Relaxed surfaces of GaAl4N5 (Cmc21)

Miller indices refer to the conventional cell with roughly a = 15.6 Å, b = 5.4 Å, c = 5.0 Å. A slab's termination, or an adsorbate's site, needn't be the most stable one. Unless it was free, the lattice is the bulk crystal's, which may come from another functional.

A (100) slab (16 Al, 4 Ga and 20 N atoms), relaxed in r2SCAN with the first 16 atoms held:
40
Lattice="5.0261 0 0 0 5.4039 0 0 0 27.9654" pbc="T T F"
N 3.128 0.883 11.584
Al 5.023 0.898 11.61
N 0.615 4.521 11.584
Al 2.509 4.506 11.61
N 0.552 1.754 13.192
Ga 2.505 1.788 13.192
Ga 5.018 3.615 13.192
N 3.065 3.65 13.192
N 3.128 0.883 14.799
Al 5.023 0.898 14.774
N 0.615 4.521 14.799
Al 2.509 4.506 14.774
N 0.608 1.808 16.315
Al 2.514 1.804 16.325
Al 0.001 3.6 16.325
N 3.121 3.596 16.315
N 0.649 1.813 6.996
N 3.162 3.591 6.996
Al 2.417 1.968 7.163
Al 4.93 3.436 7.163
Al 0.012 0.887 8.469
N 3.129 0.897 8.504
N 0.616 4.507 8.504
Al 2.525 4.517 8.469
N 0.603 1.799 10.065
Al 2.512 1.809 10.072
N 3.116 3.605 10.065
Al 5.025 3.595 10.072
N 3.117 0.902 17.874
Al 5.025 0.893 17.851
N 0.604 4.501 17.874
Al 2.512 4.51 17.851
N 0.623 1.819 19.396
N 3.136 3.584 19.396
Al 2.513 1.817 19.456
Al 0 3.587 19.456
Ga 4.906 0.754 20.817
Ga 2.393 4.65 20.817
N 3.092 0.951 20.993
N 0.579 4.453 20.993

A (510) slab (32 Al, 8 Ga and 40 N atoms), relaxed in r2SCAN:
80
Lattice="5.0261 0 0 0 15.6016 0 0 0 23.0127" pbc="T T F"
N 0.641 1.604 7.002
N 0.569 13.999 7.006
N 0.643 4.7 7.081
N 0.644 7.812 7.082
N 0.642 10.915 7.087
Al 2.385 1.581 7.239
Ga 2.362 14.027 7.243
Al 2.392 4.698 7.266
Al 2.394 7.807 7.283
Al 2.391 10.909 7.28
Ga 0.027 0.018 7.799
Al 0.029 3.135 7.791
N 3.162 3.132 7.827
Al 0.037 6.254 7.82
Al 0.04 9.362 7.836
Al 0.027 12.458 7.838
N 3.105 0.035 7.913
N 3.155 6.247 7.897
N 3.155 9.361 7.905
N 3.159 12.446 7.926
N 0.554 3.079 9.674
Ga 2.493 3.108 9.742
N 0.62 6.284 9.686
Al 2.503 6.26 9.736
N 0.615 9.374 9.72
Al 2.508 9.375 9.75
N 0.617 12.488 9.712
N 0.628 15.595 9.749
Al 2.512 12.482 9.76
Al 2.509 15.591 9.757
Al 0.012 1.541 10.594
N 3.14 1.522 10.631
Ga 0.006 4.691 10.583
N 3.075 4.719 10.624
Al 0.009 7.816 10.571
N 3.138 7.813 10.561
Al 0.017 10.932 10.579
N 3.132 10.922 10.608
Al 0.019 14.038 10.59
N 3.134 14.038 10.606
N 0.619 1.563 12.405
Al 2.53 1.554 12.434
Al 2.522 4.67 12.442
N 0.562 7.767 12.388
Ga 2.519 7.795 12.43
Al 2.525 10.945 12.419
N 0.627 10.964 12.382
N 0.621 14.05 12.407
Al 2.532 14.049 12.422
N 0.625 4.673 12.451
Al 5.025 0.004 13.252
N 3.128 3.111 13.292
Al 5.022 3.111 13.263
N 3.133 6.201 13.326
Al 5.016 6.226 13.276
N 3.067 9.407 13.339
Ga 5.006 9.378 13.271
N 3.141 12.493 13.264
Al 5.022 12.497 13.255
N 3.13 15.599 13.301
N 0.646 0.039 15.086
N 0.642 3.125 15.108
N 0.642 6.238 15.116
N 0.592 12.451 15.099
Al 2.54 0.028 15.175
Al 2.553 3.124 15.177
Al 2.55 6.232 15.193
N 0.649 9.354 15.186
Al 2.542 9.351 15.222
Ga 2.54 12.468 15.214
Al 4.904 1.577 15.733
Al 4.907 4.679 15.73
Al 4.905 7.788 15.747
Al 4.898 10.905 15.774
Ga 4.876 14.06 15.77
N 3.155 1.571 15.926
N 3.157 4.674 15.931
N 3.156 7.786 15.932
N 3.154 10.882 16.011
N 3.082 14.089 16.006

A (110) slab (24 Al, 6 Ga and 30 N atoms), relaxed in r2SCAN with the first 24 atoms held:
60
Lattice="5.0261 0 0 0 8.2582 0 0 0 28.573" pbc="T T F"
N 0.552 0.574 11.357
Ga 2.505 0.585 11.39
Al 0.001 4.139 12.077
N 3.121 4.128 12.076
N 0.608 5.899 12.43
Al 2.514 5.887 12.43
N 3.065 1.194 13.15
Ga 5.018 1.183 13.117
N 0.615 2.998 13.447
Al 2.509 2.969 13.44
Al 0.001 6.475 14.127
N 3.121 6.484 14.12
N 0.615 8.219 14.498
Al 2.509 8.238 14.475
N 3.128 3.576 15.115
Al 5.023 3.557 15.138
N 0.608 5.311 15.493
Al 2.514 5.319 15.486
N 3.128 0.538 16.167
Al 5.023 0.567 16.173
N 0.552 2.342 16.464
Ga 2.505 2.353 16.497
Al 0.001 5.907 17.183
N 3.121 5.896 17.183
N 3.156 2.397 7.001
Al 4.915 2.525 7.194
N 0.647 4.135 7.371
Al 2.415 3.946 7.506
N 3.078 7.674 8.052
Al 2.531 1.157 8.232
Ga 4.886 7.746 8.24
N 0.63 1.22 8.299
Al 0.003 4.74 8.992
N 3.128 4.736 9.027
Al 2.515 6.493 9.332
N 0.625 6.466 9.404
N 3.118 1.804 9.994
Al 5.015 1.807 10.05
Al 2.515 3.545 10.39
N 0.605 3.555 10.388
N 3.123 7.023 11.068
Al 5.012 7.057 11.093
N 0.604 7.672 17.524
Al 2.503 7.657 17.509
Ga 5.02 2.96 18.212
N 3.061 2.945 18.259
Al 2.503 4.717 18.53
N 0.608 4.766 18.564
N 3.133 8.239 19.212
Al 0.009 8.218 19.266
N 0.62 1.71 19.6
Al 2.509 1.714 19.613
N 3.148 5.335 20.264
Al 0.022 5.361 20.346
Al 2.394 7.006 20.353
N 0.636 7.072 20.545
Al 4.92 2.515 21.101
N 3.157 2.285 21.25
Ga 2.393 3.96 21.398
N 0.584 4.095 21.582

A (010) slab (32 Al, 8 Ga and 40 N atoms), relaxed in r2SCAN:
80
Lattice="5.0261 0 0 0 15.6073 0 0 0 22.9822" pbc="T T F"
N 3.156 6.194 7.01
N 3.156 9.413 7.01
N 3.085 0 7.06
N 3.154 3.123 7.052
N 3.154 12.484 7.052
Al 4.902 6.227 7.241
Al 4.902 9.381 7.241
Ga 4.882 0 7.253
Al 4.902 3.134 7.254
Al 4.902 12.473 7.254
Al 2.542 1.58 7.809
Al 2.547 4.671 7.812
N 0.599 7.804 7.819
Ga 2.549 7.804 7.764
Al 2.547 10.936 7.812
Al 2.542 14.027 7.809
N 0.648 1.6 7.899
N 0.638 4.683 7.891
N 0.638 10.924 7.891
N 0.648 14.008 7.899
N 3.134 1.605 9.674
Al 5.018 1.579 9.73
N 3.127 4.682 9.691
Al 5.021 4.672 9.734
N 3.076 7.804 9.735
Ga 5.013 7.804 9.747
N 3.127 10.925 9.691
Al 5.021 10.935 9.734
N 3.134 14.002 9.674
Al 5.018 14.028 9.73
N 0.564 0 10.543
Ga 2.521 0 10.555
N 0.617 3.123 10.597
Al 2.528 3.133 10.572
N 0.628 6.199 10.609
Al 2.526 6.227 10.571
N 0.628 9.408 10.609
Al 2.526 9.381 10.571
N 0.617 12.485 10.597
Al 2.528 12.474 10.572
Ga 0.008 0 12.427
N 3.077 0 12.439
Al 0.015 3.133 12.41
N 3.13 3.123 12.385
Al 0.013 6.227 12.412
N 3.141 6.199 12.373
Al 0.013 9.381 12.412
N 3.141 9.408 12.373
Al 0.015 12.474 12.41
N 3.13 12.485 12.385
Al 2.507 4.672 13.248
N 0.563 7.804 13.247
Ga 2.499 7.804 13.236
Al 2.507 10.935 13.248
N 0.621 1.605 13.308
Al 2.505 1.579 13.252
N 0.614 4.682 13.291
N 0.614 10.925 13.291
N 0.621 14.002 13.308
Al 2.505 14.028 13.252
N 3.161 1.6 15.083
N 3.151 4.683 15.091
N 3.151 10.924 15.091
N 3.161 14.008 15.083
Al 0.029 1.58 15.173
Al 0.034 4.671 15.17
Ga 0.036 7.804 15.218
N 3.112 7.804 15.163
Al 0.034 10.936 15.17
Al 0.029 14.027 15.173
Ga 2.369 0 15.729
Al 2.389 3.134 15.729
Al 2.389 6.227 15.741
Al 2.389 9.381 15.741
Al 2.389 12.473 15.729
N 0.572 0 15.922
N 0.641 3.123 15.931
N 0.641 12.484 15.931
N 0.643 6.194 15.972
N 0.643 9.413 15.972

A (310) slab (24 Al, 6 Ga and 30 N atoms), relaxed in r2SCAN:
60
Lattice="5.0261 0 0 0 11.2517 0 0 0 24.9761" pbc="T T F"
N 0.652 3.901 6.964
Al 2.408 3.765 7.196
N 3.112 2.151 7.528
Ga 4.93 2.357 7.638
N 0.643 6.916 7.809
Al 2.395 6.86 7.987
Al 0.026 5.228 8.106
N 3.154 5.197 8.124
N 0.645 9.946 8.568
Al 2.403 9.894 8.76
Al 0.037 8.248 8.905
N 3.152 8.22 8.974
Al 2.523 1.674 9.214
N 0.634 1.689 9.285
Al 0.021 11.215 9.72
N 3.146 11.235 9.762
N 0.549 4.707 9.925
Ga 2.499 4.712 9.99
Al 0.004 3.004 10.499
N 3.134 2.956 10.498
N 0.617 7.837 10.731
Al 2.505 7.798 10.772
Ga 0.007 6.063 11.206
N 3.071 6.076 11.246
N 0.614 10.838 11.513
Al 2.514 10.837 11.521
Al 0.007 9.109 11.971
N 3.133 9.111 11.956
N 0.618 2.596 12.233
Al 2.521 2.587 12.242
Al 0.008 0.879 12.734
N 3.131 0.87 12.743
N 0.62 5.606 13.02
Al 2.52 5.608 13.005
Al 0.001 3.881 13.456
N 3.127 3.88 13.463
N 0.558 8.642 13.73
Ga 2.521 8.654 13.77
N 3.13 6.881 14.245
Al 5.018 6.92 14.205
N 0.621 0.509 14.478
Al 2.517 0.462 14.477
Ga 5.012 10.005 14.986
N 3.062 10.01 15.051
N 0.633 3.483 15.214
Al 2.534 3.502 15.256
N 3.147 1.777 15.691
Al 0.01 1.792 15.762
N 0.639 6.497 16.002
Al 2.55 6.469 16.071
Al 4.916 4.824 16.216
N 3.158 4.772 16.408
N 0.641 9.52 16.852
Al 2.539 9.489 16.87
Al 4.908 7.858 16.989
N 3.156 7.802 17.167
Ga 2.417 1.109 17.338
N 0.599 1.315 17.448
Al 4.921 10.952 17.78
N 3.165 10.816 18.012

A (530) slab (56 Al, 14 Ga and 70 N atoms), relaxed in r2SCAN:
140
Lattice="5.0261 0 0 0 27.0293 0 0 0 23.3835" pbc="T T F"
N 3.171 1.819 7.036
N 3.11 7.211 7.039
N 0.654 9.058 7.007
N 3.169 12.612 7.034
N 0.656 14.39 7.034
N 3.165 18.068 6.966
N 3.162 23.362 7.039
N 0.591 25.202 6.963
N 0.66 3.602 7.051
N 0.65 19.834 7.062
Al 4.937 1.981 7.201
Al 2.428 3.442 7.216
Ga 4.927 7.378 7.202
Al 2.416 8.859 7.195
Al 4.937 12.769 7.207
Al 2.421 14.231 7.197
Al 4.927 18.211 7.184
Al 2.418 19.681 7.217
Al 4.925 23.563 7.217
Ga 2.403 25.042 7.183
Al 2.53 0.904 8.512
Al 0.022 4.51 8.531
Al 2.529 6.278 8.531
Al 0.009 9.939 8.507
N 3.143 9.935 8.516
Al 2.529 11.706 8.518
Al 0.014 15.312 8.507
N 3.143 15.277 8.549
N 0.569 17.1 8.506
Ga 2.519 17.107 8.491
Al 0.012 20.749 8.536
Ga 0.006 26.143 8.531
N 0.635 0.94 8.556
N 3.143 4.502 8.565
N 0.636 6.282 8.6
N 0.624 11.715 8.565
N 3.134 20.725 8.577
N 0.619 22.532 8.583
Al 2.523 22.503 8.553
N 3.085 26.143 8.602
Al 0.005 1.821 10.129
N 3.133 1.819 10.09
N 0.614 3.616 10.137
Al 2.523 3.608 10.14
N 3.135 7.146 10.132
Al 0.005 7.193 10.148
N 0.555 8.997 10.082
Ga 2.511 8.993 10.132
Al 0.006 12.628 10.129
N 3.124 12.603 10.116
N 0.609 14.428 10.115
Al 2.519 14.404 10.131
Ga 5.022 18.036 10.143
Al 2.512 19.838 10.148
N 0.617 19.886 10.135
N 3.122 23.41 10.139
N 3.068 18.038 10.157
Al 0.004 23.42 10.162
N 0.62 25.202 10.171
Al 2.516 25.205 10.159
N 0.561 0.877 11.655
Ga 2.515 0.893 11.683
Al 0.012 4.515 11.685
N 3.132 4.5 11.687
N 0.619 6.31 11.696
Al 2.525 6.295 11.698
Ga 0.002 9.917 11.701
N 3.074 9.934 11.728
Al 2.518 11.732 11.68
N 0.624 11.763 11.679
Al 0.007 15.305 11.677
N 3.127 15.31 11.671
N 0.621 17.087 11.715
Al 2.515 17.099 11.688
Al 0.002 20.741 11.695
N 3.134 20.753 11.668
N 0.614 22.529 11.713
Al 2.52 22.535 11.706
Al 0.005 26.108 11.704
N 3.137 26.076 11.704
Al 2.518 3.618 13.236
Al 0.01 7.202 13.243
N 3.127 7.194 13.247
Al 0.003 12.635 13.225
N 3.134 12.637 13.212
N 0.609 14.43 13.244
Al 2.517 14.419 13.221
N 3.13 17.954 13.249
Al 5.025 18.002 13.235
N 0.555 19.802 13.227
Ga 2.509 19.804 13.24
N 3.068 1.814 13.302
Ga 5.024 1.818 13.252
N 0.622 3.664 13.252
N 0.62 8.991 13.293
Al 2.518 8.989 13.255
Al 0.006 23.436 13.253
N 3.123 23.411 13.269
N 0.611 25.237 13.267
Al 2.519 25.212 13.255
N 3.15 4.529 14.783
N 0.63 6.308 14.819
N 3.148 9.87 14.828
N 0.572 11.697 14.781
Al 0.01 15.337 14.83
N 3.132 15.308 14.8
N 0.621 17.115 14.807
Al 2.525 17.091 14.848
N 0.63 22.563 14.834
N 3.137 26.125 14.819
N 0.63 0.876 14.867
Al 2.522 0.872 14.876
Al 0.016 4.533 14.852
Al 2.535 6.3 14.853
Al 0.017 9.907 14.871
Ga 2.519 11.697 14.853
Ga 0.006 20.732 14.893
N 3.082 20.739 14.878
Al 2.527 22.528 14.876
Al 0.016 26.133 14.865
Al 4.929 1.952 16.189
Ga 2.414 3.432 16.181
Al 4.941 7.369 16.167
Al 2.424 8.829 16.183
Ga 4.916 12.798 16.201
Al 2.411 14.277 16.166
Al 4.931 18.159 16.167
Al 2.414 19.628 16.199
Al 4.935 23.609 16.186
Al 2.424 25.071 16.176
N 0.597 3.6 16.345
N 3.173 7.209 16.333
N 0.658 8.992 16.347
N 0.649 14.477 16.344
N 3.163 18.006 16.322
N 3.169 23.45 16.35
N 0.656 25.228 16.349
N 3.167 1.752 16.376
N 3.104 12.637 16.42
N 0.652 19.772 16.418

A (100) slab (32 Al, 8 Ga and 40 N atoms), relaxed in r2SCAN:
80
Lattice="5.0261 0 0 0 10.8078 0 0 0 29.5473" pbc="T T F"
N 0.587 7.155 6.955
N 3.1 9.057 6.955
Ga 2.39 7.367 7.143
Ga 4.903 8.844 7.143
Al 0.024 6.21 8.457
N 3.152 6.255 8.528
N 0.639 9.957 8.528
Al 2.537 10.001 8.457
N 3.156 0.909 8.602
N 0.643 4.495 8.602
Al 4.916 0.809 8.772
Al 2.403 4.595 8.772
N 0.628 1.81 10.118
Al 2.531 1.797 10.071
Al 0.017 3.607 10.071
N 3.141 3.594 10.118
N 0.611 7.202 10.061
Al 2.52 7.228 10.099
Al 0.007 8.984 10.099
N 3.124 9.01 10.061
Al 0.014 6.294 11.617
N 3.126 6.296 11.635
N 0.613 9.916 11.635
Al 2.527 9.918 11.617
Al 0.002 0.901 11.672
N 3.126 0.903 11.662
N 0.613 4.5 11.662
Al 2.515 4.503 11.672
N 0.623 1.821 13.179
Al 2.515 1.802 13.197
Al 0.002 3.602 13.197
N 3.136 3.583 13.179
N 0.62 7.22 13.155
Al 2.515 7.211 13.184
Al 0.002 9 13.184
N 3.133 8.991 13.155
N 3.072 0.942 14.774
Ga 5.022 0.907 14.774
N 0.559 4.462 14.774
Ga 2.508 4.497 14.774
Ga 0 6.323 14.774
N 3.071 6.36 14.774
N 0.557 9.851 14.774
Ga 2.513 9.889 14.774
N 0.623 1.821 16.368
Al 2.515 1.802 16.351
Al 0.002 3.602 16.351
N 3.136 3.583 16.368
N 0.62 7.22 16.392
Al 2.515 7.211 16.363
Al 0.002 9 16.363
N 3.133 8.991 16.392
Al 0.002 0.901 17.876
N 3.126 0.903 17.886
N 0.613 4.5 17.886
Al 2.515 4.503 17.876
Al 0.014 6.294 17.93
N 3.126 6.296 17.912
N 0.613 9.916 17.912
Al 2.527 9.918 17.93
N 0.628 1.81 19.429
N 3.141 3.594 19.429
Al 2.52 7.228 19.449
Al 0.007 8.984 19.449
Al 2.531 1.797 19.477
Al 0.017 3.607 19.477
N 0.611 7.202 19.486
N 3.124 9.01 19.486
Al 4.916 0.809 20.775
Al 2.403 4.595 20.775
N 3.156 0.909 20.946
N 0.643 4.495 20.946
N 3.152 6.255 21.019
N 0.639 9.957 21.019
Al 0.024 6.21 21.09
Al 2.537 10.001 21.09
Ga 2.39 7.367 22.405
Ga 4.903 8.844 22.405
N 0.587 7.155 22.592
N 3.1 9.057 22.592

A (110) slab (48 Al, 12 Ga and 60 N atoms), relaxed in r2SCAN:
120
Lattice="5.0261 0 0 0 16.5164 0 0 0 29.6132" pbc="T T F"
N 3.167 2.405 6.985
Al 4.925 2.535 7.181
N 0.659 4.142 7.363
Al 2.425 3.951 7.496
N 3.106 7.696 8.038
N 3.086 15.95 8.044
Al 2.541 1.169 8.22
Ga 4.924 7.827 8.227
Ga 4.886 16.022 8.226
N 0.64 1.231 8.288
N 0.65 9.513 8.36
Al 2.414 9.285 8.505
N 3.14 4.744 9.016
Al 0.017 4.758 8.982
N 3.153 12.983 9.076
Al 2.526 6.49 9.32
Al 4.909 13.039 9.27
Al 2.541 14.701 9.273
N 0.633 6.481 9.388
N 0.644 14.712 9.361
N 3.129 1.825 9.978
Al 5.024 1.825 10.036
Al 0.003 10.076 10.002
N 3.139 10.081 10.011
Al 2.528 11.831 10.349
N 0.613 3.571 10.385
Al 2.524 3.559 10.388
N 0.627 11.809 10.408
N 3.13 15.288 11.045
N 3.131 7.029 11.059
Al 0.001 7.069 11.084
Al 5.019 15.333 11.088
N 0.56 0.586 11.333
Ga 2.525 0.589 11.352
Ga 2.508 8.843 11.406
N 0.552 8.851 11.36
Al 0.007 4.147 12.079
N 3.128 4.133 12.083
N 3.124 12.377 12.09
Al 5.023 12.391 12.111
N 0.614 5.905 12.435
Al 2.52 5.891 12.428
Al 2.526 14.146 12.411
N 0.612 14.158 12.423
N 3.07 1.196 13.135
Ga 5.023 1.19 13.108
Ga 5.022 9.442 13.119
N 3.07 9.454 13.154
N 0.621 3.002 13.45
Al 2.516 2.968 13.442
Al 2.513 11.228 13.445
N 0.621 11.253 13.459
Al 0.005 6.474 14.135
N 3.125 6.481 14.124
Al 0.004 14.738 14.126
N 3.125 14.742 14.113
N 0.62 8.218 14.495
Al 2.511 8.235 14.47
N 0.62 16.482 14.49
Al 2.516 16.498 14.464
Al 0.003 3.554 15.149
N 3.133 3.571 15.124
N 3.133 11.834 15.118
Al 5.024 11.817 15.143
N 0.612 5.31 15.5
Al 2.517 5.315 15.487
N 0.612 13.571 15.489
Al 2.518 13.578 15.478
N 3.134 0.534 16.163
Al 0.003 0.568 16.171
Al 0 8.825 16.168
N 3.134 8.8 16.154
N 0.557 2.34 16.478
Ga 2.51 2.346 16.505
N 0.557 10.599 16.46
Ga 2.508 10.61 16.494
Al 0.013 5.906 17.202
N 3.125 5.895 17.19
N 3.127 14.148 17.178
Al 0.007 14.161 17.185
N 0.611 7.676 17.523
Al 2.51 7.661 17.502
N 0.615 15.92 17.53
Al 2.52 15.905 17.534
Ga 5.021 11.21 18.207
Ga 0.012 2.948 18.261
N 3.073 2.95 18.28
N 3.065 11.202 18.254
Al 2.506 4.719 18.525
Al 2.514 12.984 18.529
N 0.617 4.764 18.568
N 0.618 13.024 18.554
N 3.14 8.244 19.205
Al 0.011 16.494 19.225
N 3.126 16.481 19.228
Al 0.015 8.221 19.265
N 0.616 1.711 19.636
Al 2.511 1.711 19.578
N 0.626 9.972 19.602
Al 2.516 9.976 19.611
N 3.146 13.572 20.226
N 3.157 5.34 20.252
Al 0.028 5.351 20.341
Al 2.396 7.013 20.343
Al 0.013 13.562 20.294
N 0.64 7.07 20.537
N 0.627 15.309 20.597
Al 2.53 15.295 20.631
Al 4.927 10.768 21.108
N 3.154 2.305 21.325
N 3.163 10.54 21.253
Al 0.027 2.367 21.393
Ga 2.373 4.03 21.387
Ga 2.411 12.226 21.386
N 0.573 4.102 21.569
N 0.593 12.357 21.575
Al 4.938 16.102 22.117
N 3.172 15.91 22.25
Al 2.412 1.001 22.432
N 0.654 1.131 22.628
